Relaxed structures: R-3m KHoS2(10-14) on P21/m ZrS3(001)

3 cells of KHoS2(10-14) on 6 of ZrS3(001), with [20-2-1] along [1-20]; the film is strained by +5.0% and +3.4% in the plane and −1.5% along its normal. The learned potential PET-MAD placed the film on the substrate, for up to three pairs of terminations. DFT then relaxed up to 6 Å on each side of the interface, with the rest of the substrate held and the rest of the film rigid, and the same atoms of each slab alone.

The interface (21 Ho, 21 K, 150 S and 36 Zr atoms), relaxed in r2SCAN+rVV10:
228
Lattice="7.2734 5.1429 0 -7.2734 10.2858 0 0 0 60.48" pbc="T T F"
S 0.903 1.978 7.943
S -2.727 5.057 7.936
S 0.91 5.057 7.936
S 4.546 5.057 7.936
S -2.734 7.121 7.943
S 0.903 7.121 7.943
S 4.54 7.121 7.943
S -6.364 10.2 7.936
S -2.727 10.2 7.936
S 0.91 10.2 7.936
S -2.734 12.264 7.943
S 0.903 12.264 7.943
Zr -0.911 6.089 9.512
Zr 2.726 6.089 9.512
Zr 6.362 6.089 9.512
Zr -4.548 11.232 9.512
Zr -0.911 11.232 9.512
Zr 2.726 11.232 9.512
S -0.909 3.518 10.425
S 2.727 3.518 10.425
S -4.546 8.661 10.425
S -0.909 8.661 10.425
S 2.727 8.661 10.425
S -0.909 13.804 10.425
S 0.908 0.942 11.376
S -2.728 6.085 11.376
S 0.908 6.085 11.376
S 4.545 6.085 11.376
S -2.728 11.228 11.376
S 0.908 11.228 11.376
Zr 0.909 3.515 12.288
Zr 4.546 3.515 12.288
Zr -2.728 8.658 12.288
Zr 0.909 8.658 12.288
Zr 4.546 8.658 12.288
Zr 0.909 13.801 12.288
S -0.909 2.474 13.847
S 2.727 2.474 13.847
S -4.546 7.617 13.847
S -0.909 7.617 13.847
S 2.727 7.617 13.847
S -0.909 12.76 13.847
S -0.909 4.537 13.867
S 2.727 4.537 13.867
S 6.364 4.537 13.867
S -4.546 9.68 13.867
S -0.909 9.68 13.867
S 2.727 9.68 13.867
S 0.909 1.086 16.887
S 0.909 3.149 16.907
S -2.728 6.229 16.887
S 0.909 6.229 16.887
S 4.546 6.229 16.887
S -2.728 8.292 16.907
S 0.909 8.292 16.907
S 4.546 8.292 16.907
S -2.728 11.371 16.887
S 0.909 11.371 16.887
S -2.728 13.435 16.907
S 0.909 13.435 16.907
Zr -0.909 2.108 18.467
Zr 2.728 2.108 18.467
Zr -4.546 7.251 18.467
Zr -0.909 7.251 18.467
Zr 2.727 7.251 18.467
Zr -0.909 12.394 18.467
S -0.909 4.681 19.364
S 2.727 4.681 19.364
S 6.364 4.681 19.364
S -4.546 9.824 19.364
S -0.909 9.824 19.364
S 2.727 9.824 19.364
S 0.909 2.108 20.337
S -2.728 7.251 20.337
S 0.909 7.251 20.337
S 4.546 7.251 20.337
S -2.728 12.394 20.337
S 0.909 12.394 20.337
Zr -2.728 4.681 21.234
Zr 0.909 4.681 21.234
Zr 4.546 4.681 21.234
Zr -6.364 9.823 21.234
Zr -2.728 9.823 21.234
Zr 0.909 9.823 21.234
S -0.909 3.64 22.794
S 2.728 3.64 22.794
S -0.909 5.703 22.814
S 2.728 5.703 22.814
S 6.364 5.703 22.814
S -4.546 8.783 22.794
S -0.909 8.783 22.794
S 2.727 8.783 22.794
S -4.546 10.846 22.814
S -0.909 10.846 22.814
S 2.727 10.846 22.814
S -0.909 13.925 22.794
S 0.909 2.251 25.833
S -2.728 7.394 25.833
S 0.909 7.394 25.833
S 4.546 7.394 25.833
S -2.728 12.537 25.833
S 0.909 12.537 25.833
S -2.728 4.315 25.853
S 0.909 4.315 25.853
S 4.546 4.315 25.853
S -6.364 9.458 25.853
S -2.728 9.458 25.853
S 0.909 9.458 25.853
Zr -0.909 3.274 27.413
Zr 2.728 3.274 27.413
Zr -4.546 8.417 27.413
Zr -0.909 8.417 27.413
Zr 2.727 8.417 27.413
Zr -0.909 13.56 27.413
S 2.726 5.84 28.317
S -0.904 5.857 28.318
S 6.368 5.854 28.324
S -4.554 10.973 28.317
S -0.917 11.001 28.292
S 2.735 10.979 28.299
S 0.909 3.272 29.285
S 4.55 3.273 29.283
S -2.729 8.416 29.284
S 0.911 8.414 29.283
S 4.544 8.416 29.285
S 0.908 13.562 29.287
Zr 0.912 0.686 30.198
Zr -2.729 5.849 30.179
Zr 4.542 5.844 30.19
Zr 0.914 5.86 30.194
Zr -2.722 10.984 30.179
Zr 0.901 10.99 30.153
S -0.884 9.88 31.628
S -4.563 12.1 31.637
S -0.887 4.744 31.664
S 6.364 4.762 31.741
S -4.572 6.944 31.66
S 2.724 6.924 31.731
S -0.907 1.692 31.814
S 2.724 4.854 31.799
S 2.737 10.02 31.794
S -0.927 11.941 31.805
S -0.951 6.802 31.893
S -4.493 10.05 31.922
K 4.604 5.869 34.796
S 3.613 2.589 34.872
S 1.189 6.012 34.904
K 2.157 9.24 34.904
S -1.252 9.458 34.887
K -0.234 12.776 34.884
S 0.659 0.527 35.155
Ho 0.994 3.314 35.209
S -1.761 3.945 35.153
Ho -1.426 6.748 35.176
S -4.176 7.361 35.159
Ho -3.869 10.165 35.171
S 0.867 3.226 37.796
S -1.555 6.656 37.785
S -3.989 10.084 37.782
Ho 0.538 0.422 37.865
K 4.237 3.041 37.87
Ho -1.89 3.854 37.862
K 1.814 6.463 37.885
Ho -4.303 7.283 37.865
K -0.623 9.902 37.879
S 5.106 6.228 38.014
S 2.681 9.655 38.024
S 0.26 13.085 38.022
S 0.549 0.416 40.598
S -1.875 3.845 40.598
S -4.3 7.274 40.598
K 1.432 3.645 40.76
Ho 5.071 6.214 40.76
K -0.993 7.073 40.76
Ho 2.647 9.642 40.76
K -3.417 10.502 40.76
Ho 0.222 13.071 40.76
S 4.739 3.443 40.922
S 2.315 6.872 40.922
S -0.11 10.3 40.922
S 5.043 6.165 43.479
S 2.618 9.594 43.479
S 0.194 13.022 43.479
K 1.076 0.822 43.641
Ho 4.716 3.391 43.642
K -1.348 4.25 43.641
Ho 2.291 6.819 43.642
K -3.773 7.679 43.641
Ho -0.133 10.248 43.642
S 1.959 4.049 43.804
S -0.465 7.478 43.804
S -2.89 10.906 43.804
S 4.687 3.342 46.36
S 2.263 6.771 46.36
S -0.162 10.199 46.36
Ho 1.936 3.996 46.523
K 5.569 6.571 46.523
Ho -0.489 7.425 46.523
K 3.145 9.999 46.523
Ho -2.913 10.854 46.523
K 0.72 13.428 46.523
S 1.604 1.226 46.685
S -0.821 4.655 46.685
S -3.245 8.083 46.685
S 1.891 3.983 49.288
S -0.533 7.412 49.288
S -2.958 10.84 49.288
Ho 1.596 1.201 49.446
K 5.172 3.73 49.44
Ho -0.828 4.629 49.446
K 2.748 7.158 49.44
Ho -3.253 8.058 49.446
K 0.323 10.587 49.44
S -1.182 1.811 49.5
S -3.606 5.24 49.5
S -6.031 8.669 49.5
Ho 5.957 6.856 52.118
Ho 3.533 10.284 52.118
Ho 1.108 13.713 52.118
S 1.461 1.106 52.167
S -0.963 4.534 52.167
S -3.388 7.963 52.167
S 5.767 4.148 52.473
K 2.397 4.341 52.455
S 3.342 7.577 52.473
K -0.027 7.77 52.455
S 0.918 11.005 52.473
K -2.452 11.198 52.455

The strained slab of R-3m KHoS2(10-14) alone (21 Ho, 21 K and 42 S atoms), relaxed in r2SCAN+rVV10:
84
Lattice="7.2734 5.1429 0 -7.2734 10.2858 0 0 0 30.72" pbc="T T F"
K 4.584 5.859 6.544
K 2.159 9.287 6.543
K -0.264 12.716 6.543
S 3.61 2.596 6.566
S 1.186 6.025 6.567
S -1.239 9.454 6.566
S 0.672 0.519 6.865
Ho 1.007 3.327 6.929
S -1.752 3.948 6.865
Ho -1.418 6.756 6.929
S -4.176 7.376 6.865
Ho -3.842 10.184 6.929
S 0.861 3.225 9.516
S -1.563 6.653 9.516
S -3.988 10.082 9.516
Ho 0.525 0.415 9.575
K 4.229 3.04 9.581
Ho -1.899 3.844 9.575
K 1.804 6.468 9.581
Ho -4.323 7.272 9.575
K -0.618 9.898 9.579
S 5.094 6.22 9.729
S 2.67 9.649 9.729
S 0.245 13.077 9.729
S 0.522 0.399 12.317
S -1.903 3.828 12.317
S -4.327 7.256 12.317
K 1.404 3.627 12.479
Ho 5.043 6.196 12.48
K -1.021 7.056 12.479
Ho 2.619 9.625 12.48
K -3.445 10.485 12.479
Ho 0.194 13.053 12.48
S 4.711 3.426 12.642
S 2.287 6.854 12.642
S -0.138 10.283 12.642
S 5.015 6.148 15.199
S 2.591 9.576 15.199
S 0.166 13.005 15.199
K 1.048 0.805 15.361
Ho 4.688 3.373 15.361
K -1.376 4.233 15.361
Ho 2.263 6.802 15.361
K -3.801 7.662 15.361
Ho -0.161 10.23 15.361
S 1.931 4.032 15.524
S -0.493 7.46 15.524
S -2.918 10.889 15.524
S 4.659 3.325 18.08
S 2.235 6.753 18.08
S -0.19 10.182 18.08
Ho 1.908 3.979 18.243
K 5.542 6.553 18.242
Ho -0.517 7.407 18.243
K 3.117 9.982 18.242
Ho -2.941 10.836 18.243
K 0.693 13.41 18.242
S 1.576 1.209 18.405
S -0.849 4.637 18.405
S -3.273 8.066 18.405
S 1.864 3.966 21.008
S -0.561 7.394 21.008
S -2.985 10.823 21.008
Ho 1.569 1.183 21.166
S -1.21 1.794 21.22
K 5.144 3.712 21.159
Ho -0.856 4.612 21.166
S -3.634 5.223 21.22
K 2.72 7.141 21.159
Ho -3.28 8.04 21.166
S -6.059 8.651 21.22
K 0.295 10.569 21.159
Ho 5.929 6.839 23.838
Ho 3.505 10.267 23.838
Ho 1.08 13.696 23.838
S 1.433 1.088 23.887
S -0.991 4.517 23.887
S -3.416 7.945 23.887
S 5.739 4.131 24.193
K 2.369 4.324 24.175
S 3.314 7.559 24.193
K -0.055 7.752 24.175
S 0.89 10.988 24.193
K -2.48 11.181 24.175
